Relaxed crystal structures

NbIrZn (Pnma), relaxed in r2SCAN:
{"group": "Pnma", "cell": {"a": 5.462, "b": 4.281, "c": 7.97}, "sites": [["Nb", "4c", 0.0815, 0.25, 0.6474], ["Zn", "4c", 0.1306, 0.25, 0.0106], ["Ir", "4c", 0.7137, 0.25, 0.1659]]}
